Relaxed structures from a DFT study of the reaction Al (adatom) + Sb (top layer) → Al (top layer) + Sb (adatom) (incorporation of an adatom) on clean Si(001)-2×1, with its top layer of Sb

They can include metastable forms, forms that only their symmetry keeps from distorting, and reference structures, such as a clean host or a free molecule. Many lattices were held, and may come from another functional. Learned potentials proposed many of the starting structures, and made any amorphous part.

A slab (1 Al, 32 H, 16 Sb and 96 Si atoms, net moment 1 μB), relaxed in r2SCAN+rVV10 with the first 64 atoms held:
145
Lattice="15.3748 0 0 0 15.3748 0 0 0 25" pbc="T T F"
H 1.922 0.789 6
H 5.766 0.789 6
H 9.609 0.789 6
H 13.453 0.789 6
H 1.922 3.055 6
H 5.766 3.055 6
H 9.609 3.055 6
H 13.453 3.055 6
H 1.922 4.633 6
H 5.766 4.633 6
H 9.609 4.633 6
H 13.453 4.633 6
H 1.922 6.899 6
H 5.766 6.899 6
H 9.609 6.899 6
H 13.453 6.899 6
H 1.922 8.476 6
H 5.766 8.476 6
H 9.609 8.476 6
H 13.453 8.476 6
H 1.922 10.742 6
H 5.766 10.742 6
H 9.609 10.742 6
H 13.453 10.742 6
H 1.922 12.32 6
H 5.766 12.32 6
H 9.609 12.32 6
H 13.453 12.32 6
H 1.922 14.586 6
H 5.766 14.586 6
H 9.609 14.586 6
H 13.453 14.586 6
Si 1.922 1.922 6.968
Si 5.766 1.922 6.968
Si 9.609 1.922 6.968
Si 13.453 1.922 6.968
Si 1.922 5.766 6.968
Si 5.766 5.766 6.968
Si 9.609 5.766 6.968
Si 13.453 5.766 6.968
Si 1.922 9.609 6.968
Si 5.766 9.609 6.968
Si 9.609 9.609 6.968
Si 13.453 9.609 6.968
Si 1.922 13.453 6.968
Si 5.766 13.453 6.968
Si 9.609 13.453 6.968
Si 13.453 13.453 6.968
Si 0 1.922 8.327
Si 3.844 1.922 8.327
Si 7.687 1.922 8.327
Si 11.531 1.922 8.327
Si 0 5.766 8.327
Si 3.844 5.766 8.327
Si 7.687 5.766 8.327
Si 11.531 5.766 8.327
Si 0 9.609 8.327
Si 3.844 9.609 8.327
Si 7.687 9.609 8.327
Si 11.531 9.609 8.327
Si 0 13.453 8.327
Si 3.844 13.453 8.327
Si 7.687 13.453 8.327
Si 11.531 13.453 8.327
Si 3.871 0 9.683
Si 7.66 0 9.684
Si 11.558 -0.001 9.684
Si 15.347 0 9.683
Si 3.863 3.839 9.672
Si 7.675 3.848 9.693
Si 11.543 3.848 9.693
Si 15.355 3.839 9.672
Si 3.869 7.687 9.68
Si 7.66 7.688 9.686
Si 11.559 7.688 9.686
Si 15.349 7.687 9.68
Si 3.86 11.537 9.669
Si 7.675 11.526 9.691
Si 11.544 11.526 9.691
Si 15.359 11.537 9.669
Si 1.922 0 10.968
Si 1.922 3.844 10.967
Si 9.609 3.882 11.027
Si 1.922 7.686 10.969
Si 9.609 7.689 10.979
Si 1.922 11.531 10.968
Si 9.61 11.49 11.023
Si 9.609 15.372 10.974
Si 5.766 0.002 11.112
Si 13.452 0.001 11.112
Si 5.756 3.826 11.081
Si 13.462 3.827 11.082
Si 5.761 7.683 11.106
Si 13.457 7.683 11.106
Si 5.753 11.552 11.074
Si 13.465 11.553 11.074
Si 1.922 1.922 12.287
Si 9.609 1.924 12.3
Si 1.922 5.765 12.29
Si 1.923 9.609 12.289
Si 9.61 13.443 12.3
Si 1.922 13.453 12.286
Si 9.61 5.826 12.375
Si 9.61 9.551 12.38
Si 5.763 1.924 12.505
Si 13.455 1.924 12.505
Si 5.75 5.73 12.469
Si 13.469 5.73 12.47
Si 5.73 9.646 12.451
Si 13.49 9.647 12.451
Si 5.762 13.451 12.501
Si 13.457 13.451 12.502
Si 0.109 1.924 13.738
Si 3.735 1.924 13.738
Si 7.791 1.923 13.745
Si 11.428 1.922 13.745
Si 0.101 5.763 13.729
Si 3.743 5.762 13.729
Si 0.105 9.61 13.732
Si 3.74 9.609 13.732
Si 7.696 9.604 13.748
Si 11.524 9.604 13.749
Si 7.787 13.442 13.742
Si 11.432 13.442 13.742
Si 0.11 13.451 13.737
Si 3.736 13.45 13.736
Si 7.725 5.767 13.76
Si 11.494 5.767 13.76
Sb 0.443 0 15.426
Sb 3.402 -0.001 15.425
Sb 0.442 3.848 15.426
Sb 3.4 3.847 15.426
Sb 8.133 3.848 15.441
Sb 11.086 3.848 15.441
Sb 0.423 7.685 15.418
Sb 3.421 7.684 15.418
Sb 7.21 7.675 15.418
Sb 12.008 7.674 15.42
Sb 0.444 11.527 15.426
Sb 3.402 11.527 15.425
Sb 8.131 15.366 15.433
Sb 11.088 15.367 15.433
Sb 8.142 11.506 15.467
Sb 11.078 11.506 15.466
Al 9.609 8.605 16.062

A slab (1 Al, 32 H, 16 Sb and 96 Si atoms, net moment 1 μB), relaxed in r2SCAN+rVV10 with the first 64 atoms held:
145
Lattice="15.3748 0 0 0 15.3748 0 0 0 25" pbc="T T F"
H 1.922 0.789 6
H 5.766 0.789 6
H 9.609 0.789 6
H 13.453 0.789 6
H 1.922 3.055 6
H 5.766 3.055 6
H 9.609 3.055 6
H 13.453 3.055 6
H 1.922 4.633 6
H 5.766 4.633 6
H 9.609 4.633 6
H 13.453 4.633 6
H 1.922 6.899 6
H 5.766 6.899 6
H 9.609 6.899 6
H 13.453 6.899 6
H 1.922 8.476 6
H 5.766 8.476 6
H 9.609 8.476 6
H 13.453 8.476 6
H 1.922 10.742 6
H 5.766 10.742 6
H 9.609 10.742 6
H 13.453 10.742 6
H 1.922 12.32 6
H 5.766 12.32 6
H 9.609 12.32 6
H 13.453 12.32 6
H 1.922 14.586 6
H 5.766 14.586 6
H 9.609 14.586 6
H 13.453 14.586 6
Si 1.922 1.922 6.968
Si 5.766 1.922 6.968
Si 9.609 1.922 6.968
Si 13.453 1.922 6.968
Si 1.922 5.766 6.968
Si 5.766 5.766 6.968
Si 9.609 5.766 6.968
Si 13.453 5.766 6.968
Si 1.922 9.609 6.968
Si 5.766 9.609 6.968
Si 9.609 9.609 6.968
Si 13.453 9.609 6.968
Si 1.922 13.453 6.968
Si 5.766 13.453 6.968
Si 9.609 13.453 6.968
Si 13.453 13.453 6.968
Si 0 1.922 8.327
Si 3.844 1.922 8.327
Si 7.687 1.922 8.327
Si 11.531 1.922 8.327
Si 0 5.766 8.327
Si 3.844 5.766 8.327
Si 7.687 5.766 8.327
Si 11.531 5.766 8.327
Si 0 9.609 8.327
Si 3.844 9.609 8.327
Si 7.687 9.609 8.327
Si 11.531 9.609 8.327
Si 0 13.453 8.327
Si 3.844 13.453 8.327
Si 7.687 13.453 8.327
Si 11.531 13.453 8.327
Si 3.873 0 9.682
Si 7.66 0 9.684
Si 11.558 0 9.684
Si 15.345 0 9.684
Si 3.868 3.84 9.675
Si 7.668 3.846 9.687
Si 11.557 3.845 9.682
Si 15.353 3.84 9.674
Si 3.872 7.687 9.682
Si 7.659 7.687 9.684
Si 11.55 7.687 9.69
Si 15.344 7.687 9.681
Si 3.869 11.535 9.675
Si 7.668 11.529 9.687
Si 11.558 11.53 9.682
Si 15.354 11.535 9.674
Si 1.922 0 10.965
Si 9.61 0 10.972
Si 1.922 3.843 10.963
Si 9.618 3.86 10.986
Si 1.92 7.687 10.963
Si 9.599 7.687 10.986
Si 1.923 11.532 10.963
Si 9.619 11.515 10.986
Si 5.766 0 11.113
Si 13.45 0 11.114
Si 5.759 3.833 11.094
Si 13.462 3.83 11.09
Si 5.766 7.687 11.111
Si 13.45 7.687 11.109
Si 5.759 11.542 11.094
Si 13.462 11.545 11.091
Si 1.923 1.922 12.284
Si 9.61 1.926 12.292
Si 1.917 5.765 12.282
Si 9.591 5.781 12.334
Si 1.918 9.61 12.281
Si 9.591 9.594 12.334
Si 9.61 13.448 12.292
Si 1.923 13.453 12.284
Si 5.767 1.922 12.508
Si 13.453 1.923 12.508
Si 5.752 5.744 12.482
Si 13.462 5.74 12.48
Si 5.752 9.63 12.482
Si 13.463 9.635 12.48
Si 5.767 13.452 12.508
Si 13.453 13.451 12.509
Si 0.109 1.923 13.735
Si 3.735 1.922 13.735
Si 7.796 1.922 13.744
Si 11.424 1.93 13.745
Si 0.104 5.762 13.731
Si 3.734 5.76 13.722
Si 11.458 5.75 13.739
Si 0.104 9.613 13.731
Si 3.735 9.614 13.722
Si 11.458 9.624 13.739
Si 11.424 13.445 13.745
Si 0.11 13.452 13.735
Si 3.736 13.452 13.735
Si 7.796 13.453 13.744
Si 7.735 5.718 13.762
Si 7.735 9.656 13.761
Al 8.217 7.688 15.033
Sb 0.443 0 15.424
Sb 3.401 0 15.425
Sb 8.133 0 15.426
Sb 11.091 0 15.43
Sb 0.44 3.844 15.425
Sb 3.397 3.847 15.422
Sb 11.08 3.85 15.448
Sb 0.449 7.688 15.423
Sb 3.423 7.687 15.403
Sb 11.894 7.687 15.388
Sb 0.44 11.53 15.425
Sb 3.397 11.527 15.422
Sb 11.079 11.524 15.449
Sb 8.127 3.821 15.457
Sb 8.127 11.553 15.457
Sb 9.665 7.691 17.198

A slab (1 Al, 32 H, 16 Sb and 96 Si atoms, net moment 1 μB), relaxed in r2SCAN+rVV10 with the first 64 atoms held:
145
Lattice="15.3748 0 0 0 15.3748 0 0 0 25" pbc="T T F"
H 1.922 0.789 6
H 5.766 0.789 6
H 9.609 0.789 6
H 13.453 0.789 6
H 1.922 3.055 6
H 5.766 3.055 6
H 9.609 3.055 6
H 13.453 3.055 6
H 1.922 4.633 6
H 5.766 4.633 6
H 9.609 4.633 6
H 13.453 4.633 6
H 1.922 6.899 6
H 5.766 6.899 6
H 9.609 6.899 6
H 13.453 6.899 6
H 1.922 8.476 6
H 5.766 8.476 6
H 9.609 8.476 6
H 13.453 8.476 6
H 1.922 10.742 6
H 5.766 10.742 6
H 9.609 10.742 6
H 13.453 10.742 6
H 1.922 12.32 6
H 5.766 12.32 6
H 9.609 12.32 6
H 13.453 12.32 6
H 1.922 14.586 6
H 5.766 14.586 6
H 9.609 14.586 6
H 13.453 14.586 6
Si 1.922 1.922 6.968
Si 5.766 1.922 6.968
Si 9.609 1.922 6.968
Si 13.453 1.922 6.968
Si 1.922 5.766 6.968
Si 5.766 5.766 6.968
Si 9.609 5.766 6.968
Si 13.453 5.766 6.968
Si 1.922 9.609 6.968
Si 5.766 9.609 6.968
Si 9.609 9.609 6.968
Si 13.453 9.609 6.968
Si 1.922 13.453 6.968
Si 5.766 13.453 6.968
Si 9.609 13.453 6.968
Si 13.453 13.453 6.968
Si 0 1.922 8.327
Si 3.844 1.922 8.327
Si 7.687 1.922 8.327
Si 11.531 1.922 8.327
Si 0 5.766 8.327
Si 3.844 5.766 8.327
Si 7.687 5.766 8.327
Si 11.531 5.766 8.327
Si 0 9.609 8.327
Si 3.844 9.609 8.327
Si 7.687 9.609 8.327
Si 11.531 9.609 8.327
Si 0 13.453 8.327
Si 3.844 13.453 8.327
Si 7.687 13.453 8.327
Si 11.531 13.453 8.327
Si 7.661 0.001 9.684
Si 11.563 0 9.681
Si 15.351 -0.001 9.68
Si 3.846 3.835 9.668
Si 7.657 3.846 9.684
Si 15.336 3.842 9.678
Si 11.524 3.856 9.707
Si 3.871 7.686 9.681
Si 7.665 7.686 9.686
Si 11.553 7.682 9.691
Si 15.349 7.688 9.679
Si 3.882 11.53 9.683
Si 7.67 11.532 9.682
Si 11.578 11.536 9.669
Si 15.364 11.533 9.678
Si 3.875 15.373 9.682
Si 9.636 11.557 10.948
Si 9.613 0.02 10.967
Si 1.907 3.84 10.967
Si 9.568 3.906 11.036
Si 1.923 7.684 10.968
Si 9.604 7.713 10.994
Si 1.936 11.52 10.971
Si 1.925 15.369 10.967
Si 13.459 -0.001 11.105
Si 5.74 3.802 11.066
Si 13.442 3.843 11.102
Si 5.768 7.674 11.104
Si 13.458 7.691 11.104
Si 5.777 11.513 11.111
Si 13.471 11.54 11.092
Si 5.768 15.357 11.113
Si 1.918 1.917 12.285
Si 9.607 1.941 12.298
Si 1.903 5.763 12.287
Si 1.944 9.599 12.298
Si 9.641 9.658 12.276
Si 1.931 13.446 12.285
Si 9.621 13.467 12.281
Si 5.717 5.706 12.437
Si 9.574 5.849 12.412
Si 5.753 1.907 12.503
Si 13.458 1.918 12.497
Si 13.453 5.761 12.49
Si 5.794 9.591 12.508
Si 13.484 9.629 12.481
Si 5.776 13.432 12.511
Si 13.465 13.453 12.501
Si 0.106 1.919 13.735
Si 3.728 1.916 13.739
Si 7.784 1.854 13.735
Si 11.436 1.926 13.732
Si 3.729 5.742 13.718
Si 0.091 5.772 13.739
Si 0.119 9.603 13.733
Si 3.769 9.6 13.743
Si 7.828 9.579 13.717
Si 11.479 9.623 13.718
Si 0.118 13.447 13.734
Si 3.744 13.441 13.737
Si 7.811 13.411 13.737
Si 11.436 13.458 13.729
Si 7.628 5.665 13.816
Si 11.464 5.796 13.769
Al 8.697 7.792 15.086
Sb 11.096 0.002 15.422
Sb 0.432 3.844 15.421
Sb 3.393 3.841 15.427
Sb 11.174 3.845 15.43
Sb 0.415 7.689 15.426
Sb 3.453 7.662 15.419
Sb 0.451 11.524 15.423
Sb 3.409 11.521 15.429
Sb 8.161 11.491 15.431
Sb 11.119 11.534 15.418
Sb 8.136 15.324 15.433
Sb 0.444 15.37 15.422
Sb 3.402 15.366 15.425
Sb 8.217 3.749 15.469
Sb 11.368 7.732 15.47
Sb 6.656 6.584 16.112

A slab (1 Al, 32 H, 16 Sb and 96 Si atoms, net moment 1 μB), relaxed in r2SCAN+rVV10 with the first 64 atoms held:
145
Lattice="15.3748 0 0 0 15.3748 0 0 0 25" pbc="T T F"
H 1.922 0.789 6
H 5.766 0.789 6
H 9.609 0.789 6
H 13.453 0.789 6
H 1.922 3.055 6
H 5.766 3.055 6
H 9.609 3.055 6
H 13.453 3.055 6
H 1.922 4.633 6
H 5.766 4.633 6
H 9.609 4.633 6
H 13.453 4.633 6
H 1.922 6.899 6
H 5.766 6.899 6
H 9.609 6.899 6
H 13.453 6.899 6
H 1.922 8.476 6
H 5.766 8.476 6
H 9.609 8.476 6
H 13.453 8.476 6
H 1.922 10.742 6
H 5.766 10.742 6
H 9.609 10.742 6
H 13.453 10.742 6
H 1.922 12.32 6
H 5.766 12.32 6
H 9.609 12.32 6
H 13.453 12.32 6
H 1.922 14.586 6
H 5.766 14.586 6
H 9.609 14.586 6
H 13.453 14.586 6
Si 1.922 1.922 6.968
Si 5.766 1.922 6.968
Si 9.609 1.922 6.968
Si 13.453 1.922 6.968
Si 1.922 5.766 6.968
Si 5.766 5.766 6.968
Si 9.609 5.766 6.968
Si 13.453 5.766 6.968
Si 1.922 9.609 6.968
Si 5.766 9.609 6.968
Si 9.609 9.609 6.968
Si 13.453 9.609 6.968
Si 1.922 13.453 6.968
Si 5.766 13.453 6.968
Si 9.609 13.453 6.968
Si 13.453 13.453 6.968
Si 0 1.922 8.327
Si 3.844 1.922 8.327
Si 7.687 1.922 8.327
Si 11.531 1.922 8.327
Si 0 5.766 8.327
Si 3.844 5.766 8.327
Si 7.687 5.766 8.327
Si 11.531 5.766 8.327
Si 0 9.609 8.327
Si 3.844 9.609 8.327
Si 7.687 9.609 8.327
Si 11.531 9.609 8.327
Si 0 13.453 8.327
Si 3.844 13.453 8.327
Si 7.687 13.453 8.327
Si 11.531 13.453 8.327
Si 3.867 0.005 9.674
Si 15.356 0.005 9.672
Si 3.871 3.841 9.679
Si 7.66 3.843 9.685
Si 11.56 3.843 9.682
Si 15.346 3.842 9.681
Si 3.868 7.683 9.676
Si 7.675 7.692 9.696
Si 11.537 7.691 9.7
Si 15.353 7.683 9.671
Si 3.866 11.533 9.675
Si 7.655 11.531 9.683
Si 11.564 11.532 9.68
Si 15.35 11.532 9.677
Si 7.674 15.371 9.692
Si 11.545 15.371 9.692
Si 1.923 -0.001 10.966
Si 1.921 3.843 10.963
Si 9.613 3.84 10.97
Si 1.921 7.689 10.965
Si 9.601 7.718 11.041
Si 1.921 11.532 10.964
Si 9.613 11.534 10.96
Si 9.609 15.34 11.022
Si 5.76 0.018 11.089
Si 13.463 0.018 11.081
Si 5.761 3.839 11.108
Si 13.454 3.842 11.11
Si 5.763 7.672 11.092
Si 13.461 7.67 11.083
Si 5.753 11.535 11.099
Si 13.461 11.532 11.102
Si 1.925 1.922 12.283
Si 9.612 1.918 12.302
Si 9.596 5.749 12.318
Si 1.918 5.765 12.281
Si 1.918 9.612 12.285
Si 1.924 13.452 12.286
Si 9.597 9.687 12.372
Si 9.612 13.393 12.359
Si 5.768 1.922 12.512
Si 13.459 1.92 12.504
Si 5.757 5.755 12.499
Si 13.457 5.762 12.502
Si 5.741 9.593 12.462
Si 13.475 9.583 12.462
Si 5.747 13.482 12.469
Si 13.477 13.484 12.462
Si 0.112 1.92 13.735
Si 3.736 1.92 13.737
Si 11.433 1.915 13.744
Si 0.108 5.767 13.734
Si 3.73 5.765 13.731
Si 0.102 9.61 13.729
Si 3.737 9.612 13.724
Si 11.503 9.605 13.746
Si 0.105 13.454 13.728
Si 3.74 13.453 13.73
Si 7.731 13.455 13.747
Si 11.496 13.454 13.738
Si 7.798 1.915 13.756
Si 7.75 5.708 13.772
Si 11.442 5.773 13.752
Si 7.689 9.676 13.773
Al 8.634 7.706 14.738
Sb 0.439 3.844 15.423
Sb 3.396 3.845 15.423
Sb 11.111 3.841 15.438
Sb 0.448 7.691 15.422
Sb 3.402 7.692 15.414
Sb 0.424 11.532 15.419
Sb 3.412 11.53 15.418
Sb 11.969 11.534 15.388
Sb 7.275 11.576 15.446
Sb 0.444 15.371 15.422
Sb 3.402 15.37 15.424
Sb 8.147 15.359 15.439
Sb 11.094 15.359 15.437
Sb 8.152 3.813 15.471
Sb 11.226 7.7 15.479
Sb 9.645 11.607 17.014

A slab (1 Al, 32 H, 16 Sb and 96 Si atoms, net moment 1 μB), relaxed in r2SCAN+rVV10 with the first 64 atoms held:
145
Lattice="15.3748 0 0 0 15.3748 0 0 0 25" pbc="T T F"
H 1.922 0.789 6
H 5.766 0.789 6
H 9.609 0.789 6
H 13.453 0.789 6
H 1.922 3.055 6
H 5.766 3.055 6
H 9.609 3.055 6
H 13.453 3.055 6
H 1.922 4.633 6
H 5.766 4.633 6
H 9.609 4.633 6
H 13.453 4.633 6
H 1.922 6.899 6
H 5.766 6.899 6
H 9.609 6.899 6
H 13.453 6.899 6
H 1.922 8.476 6
H 5.766 8.476 6
H 9.609 8.476 6
H 13.453 8.476 6
H 1.922 10.742 6
H 5.766 10.742 6
H 9.609 10.742 6
H 13.453 10.742 6
H 1.922 12.32 6
H 5.766 12.32 6
H 9.609 12.32 6
H 13.453 12.32 6
H 1.922 14.586 6
H 5.766 14.586 6
H 9.609 14.586 6
H 13.453 14.586 6
Si 1.922 1.922 6.968
Si 5.766 1.922 6.968
Si 9.609 1.922 6.968
Si 13.453 1.922 6.968
Si 1.922 5.766 6.968
Si 5.766 5.766 6.968
Si 9.609 5.766 6.968
Si 13.453 5.766 6.968
Si 1.922 9.609 6.968
Si 5.766 9.609 6.968
Si 9.609 9.609 6.968
Si 13.453 9.609 6.968
Si 1.922 13.453 6.968
Si 5.766 13.453 6.968
Si 9.609 13.453 6.968
Si 13.453 13.453 6.968
Si 0 1.922 8.327
Si 3.844 1.922 8.327
Si 7.687 1.922 8.327
Si 11.531 1.922 8.327
Si 0 5.766 8.327
Si 3.844 5.766 8.327
Si 7.687 5.766 8.327
Si 11.531 5.766 8.327
Si 0 9.609 8.327
Si 3.844 9.609 8.327
Si 7.687 9.609 8.327
Si 11.531 9.609 8.327
Si 0 13.453 8.327
Si 3.844 13.453 8.327
Si 7.687 13.453 8.327
Si 11.531 13.453 8.327
Si 3.874 0 9.686
Si 7.659 0 9.685
Si 11.561 0 9.684
Si 15.35 0 9.684
Si 3.853 3.844 9.684
Si 7.668 3.838 9.67
Si 11.558 3.839 9.671
Si 15.361 3.848 9.693
Si 3.875 7.687 9.683
Si 7.663 7.687 9.682
Si 11.547 7.687 9.689
Si 15.342 7.687 9.683
Si 3.853 11.531 9.684
Si 7.668 11.537 9.67
Si 11.558 11.536 9.671
Si 15.36 11.526 9.693
Si 1.924 0 10.974
Si 9.61 0 10.969
Si 9.615 3.839 10.958
Si 1.924 3.878 11.018
Si 1.921 7.687 10.966
Si 9.598 7.687 10.99
Si 1.923 11.496 11.019
Si 9.615 11.536 10.958
Si 5.767 0 11.12
Si 13.457 0 11.113
Si 5.766 3.814 11.067
Si 13.447 3.831 11.09
Si 5.773 7.687 11.106
Si 13.446 7.687 11.109
Si 13.447 11.544 11.09
Si 5.766 11.561 11.067
Si 1.925 1.927 12.299
Si 9.612 1.924 12.286
Si 9.592 5.742 12.299
Si 9.591 9.632 12.3
Si 1.925 13.447 12.299
Si 9.612 13.451 12.286
Si 5.771 5.714 12.441
Si 1.925 5.823 12.357
Si 1.924 9.551 12.358
Si 5.771 9.661 12.44
Si 5.77 1.926 12.51
Si 13.457 1.923 12.508
Si 13.435 5.74 12.478
Si 13.434 9.635 12.478
Si 5.769 13.449 12.511
Si 13.456 13.452 12.507
Si 0.11 1.929 13.747
Si 3.741 1.93 13.748
Si 7.802 1.925 13.743
Si 11.427 1.923 13.735
Si 7.736 5.683 13.734
Si 0.051 5.77 13.748
Si 3.807 5.762 13.737
Si 11.428 5.769 13.74
Si 0.049 9.605 13.747
Si 3.808 9.61 13.737
Si 11.427 9.605 13.74
Si 7.735 9.692 13.734
Si 0.109 13.446 13.747
Si 3.74 13.443 13.748
Si 7.801 13.45 13.743
Si 11.427 13.452 13.735
Al 8.573 7.688 14.696
Sb 0.447 0 15.434
Sb 3.406 -0.001 15.434
Sb 8.134 0 15.423
Sb 11.092 0 15.424
Sb 11.103 3.844 15.429
Sb 0.449 3.858 15.44
Sb 3.396 3.862 15.44
Sb 4.352 7.686 15.361
Sb 15.032 7.688 15.422
Sb 0.449 11.517 15.439
Sb 3.395 11.511 15.44
Sb 11.104 11.531 15.429
Sb 8.144 3.82 15.46
Sb 11.165 7.687 15.464
Sb 8.145 11.555 15.46
Sb 2.03 7.709 16.986

A slab (1 Al, 32 H, 16 Sb and 96 Si atoms, net moment 1 μB), relaxed in r2SCAN+rVV10 with the first 64 atoms held:
145
Lattice="15.3748 0 0 0 15.3748 0 0 0 25" pbc="T T F"
H 1.922 0.789 6
H 5.766 0.789 6
H 9.609 0.789 6
H 13.453 0.789 6
H 1.922 3.055 6
H 5.766 3.055 6
H 9.609 3.055 6
H 13.453 3.055 6
H 1.922 4.633 6
H 5.766 4.633 6
H 9.609 4.633 6
H 13.453 4.633 6
H 1.922 6.899 6
H 5.766 6.899 6
H 9.609 6.899 6
H 13.453 6.899 6
H 1.922 8.476 6
H 5.766 8.476 6
H 9.609 8.476 6
H 13.453 8.476 6
H 1.922 10.742 6
H 5.766 10.742 6
H 9.609 10.742 6
H 13.453 10.742 6
H 1.922 12.32 6
H 5.766 12.32 6
H 9.609 12.32 6
H 13.453 12.32 6
H 1.922 14.586 6
H 5.766 14.586 6
H 9.609 14.586 6
H 13.453 14.586 6
Si 1.922 1.922 6.968
Si 5.766 1.922 6.968
Si 9.609 1.922 6.968
Si 13.453 1.922 6.968
Si 1.922 5.766 6.968
Si 5.766 5.766 6.968
Si 9.609 5.766 6.968
Si 13.453 5.766 6.968
Si 1.922 9.609 6.968
Si 5.766 9.609 6.968
Si 9.609 9.609 6.968
Si 13.453 9.609 6.968
Si 1.922 13.453 6.968
Si 5.766 13.453 6.968
Si 9.609 13.453 6.968
Si 13.453 13.453 6.968
Si 0 1.922 8.327
Si 3.844 1.922 8.327
Si 7.687 1.922 8.327
Si 11.531 1.922 8.327
Si 0 5.766 8.327
Si 3.844 5.766 8.327
Si 7.687 5.766 8.327
Si 11.531 5.766 8.327
Si 0 9.609 8.327
Si 3.844 9.609 8.327
Si 7.687 9.609 8.327
Si 11.531 9.609 8.327
Si 0 13.453 8.327
Si 3.844 13.453 8.327
Si 7.687 13.453 8.327
Si 11.531 13.453 8.327
Si 11.542 0.005 9.672
Si 15.365 0.005 9.67
Si 3.869 3.841 9.68
Si 7.658 3.843 9.684
Si 11.563 3.843 9.681
Si 15.347 3.842 9.681
Si 3.858 7.691 9.694
Si 7.679 7.691 9.696
Si 11.531 7.683 9.684
Si 15.365 7.684 9.673
Si 3.862 11.534 9.678
Si 7.663 11.532 9.682
Si 11.56 11.531 9.678
Si 15.347 11.532 9.678
Si 3.86 15.37 9.693
Si 7.675 15.37 9.692
Si 13.455 0.045 11.042
Si 1.921 3.844 10.967
Si 9.614 3.84 10.964
Si 13.453 7.642 11.044
Si 1.912 7.72 11.01
Si 9.61 7.716 11.037
Si 1.916 11.532 10.973
Si 9.615 11.533 10.971
Si 1.912 15.349 11.004
Si 9.62 15.347 11.008
Si 5.769 0.01 11.1
Si 5.759 3.837 11.107
Si 13.456 3.841 11.11
Si 5.771 7.672 11.097
Si 5.757 11.537 11.09
Si 13.455 11.533 11.096
Si 1.922 1.919 12.291
Si 9.613 1.92 12.294
Si 9.598 5.746 12.312
Si 1.917 5.769 12.289
Si 1.895 13.414 12.345
Si 9.635 13.41 12.349
Si 13.458 9.542 12.401
Si 1.901 9.658 12.357
Si 9.614 9.676 12.379
Si 13.455 13.527 12.404
Si 5.769 1.921 12.515
Si 13.457 1.919 12.498
Si 5.76 5.752 12.502
Si 13.457 5.761 12.495
Si 5.76 9.602 12.453
Si 5.766 13.465 12.479
Si 0.107 1.913 13.738
Si 3.736 1.918 13.744
Si 11.432 1.912 13.738
Si 0.105 5.773 13.739
Si 3.733 5.763 13.735
Si 11.444 5.772 13.744
Si 0.006 9.615 13.738
Si 3.783 9.599 13.736
Si 11.542 9.616 13.74
Si 0.006 13.449 13.736
Si 11.528 13.447 13.735
Si 3.765 13.463 13.735
Si 7.765 13.457 13.743
Si 7.801 1.917 13.751
Si 7.755 5.696 13.77
Si 7.702 9.66 13.773
Al 8.658 7.689 14.717
Sb 0.432 3.843 15.426
Sb 3.388 3.844 15.429
Sb 11.12 3.839 15.431
Sb 0.449 7.703 15.427
Sb 3.403 7.688 15.425
Sb 3.406 11.53 15.392
Sb 11.966 11.535 15.422
Sb 14.951 11.533 15.422
Sb 8.135 11.557 15.437
Sb 0.439 15.36 15.428
Sb 3.397 15.368 15.435
Sb 8.139 15.365 15.432
Sb 11.098 15.358 15.427
Sb 8.162 3.808 15.471
Sb 11.246 7.701 15.466
Sb 5.752 11.969 16.922
